Computed properties of ScV3As5 (P-62m)

The formula and the starting structure were drawn at random, so another structure may well be more stable.

Method
We optimised the atoms and lattice with plane-wave PBEsol in Quantum ESPRESSO, keeping the symmetry. We then ran r2SCAN (VASP) on the result. For comparison we relaxed it with the machine-learned potential MACE-MPA-0.

Computing times, on virtual CPUs of a shared server
Method | k-points | One run
PBEsol (Quantum ESPRESSO) | 5×5×8 | 2.9 min on 8 CPUs
r2SCAN (VASP) | 5×5×8 | not given
MACE-MPA-0 | n/a | under 1 s on 1 CPU
One run is the wall time to compute the 9-atom cell from scratch, at fixed geometry with those k-points, plus any analysis of its bands, orbitals and charges, which differs between methods.

A machine-learned potential finds that this structure, once disturbed, distorts and gains at least 363 meV per atom. The density of states is a broadened average over interpolated bands, and can be 20% or more from the value at the Fermi level itself. The spins were started parallel, and another order may lie lower.

Structure
The crystal is hexagonal (P-62m). Its primitive cell in JSON:
{"lattice_angstrom": [[7.945, 0.0, 0.0], [-3.9725, 6.8806, 0.0], [0.0, 0.0, 3.7452]], "species": ["Sc", "V", "V", "V", "As", "As", "As", "As", "As"], "fractional": [[0.0, 0.0, 0.5], [0.5867, 0.0, 0.5], [0.0, 0.5867, 0.5], [0.4133, 0.4133, 0.5], [0.76, 0.0, 0.0], [0.0, 0.76, 0.0], [0.3333, 0.6667, 0.5], [0.6667, 0.3333, 0.5], [0.24, 0.24, 0.0]]}

Stability
At 0 K, MACE-MPA-0 finds a vibration that is very soft or unstable. In PBEsol it is unstable against its elements.

Properties
Property | PBEsol | MACE-MPA-0 | r2SCAN
Formation energy (eV/atom) | 0.035 | 0.029 | n/a
Spin moment per atom (μB) | 0.30 | n/a | 0.39
Volume per atom (Å³) | 22.75 | 25.28 | n/a
Density of states at E_F (states/eV per atom) | 0.81 | n/a | 0.64

It has no band gap in PBEsol, and the states at the Fermi level are mainly V d.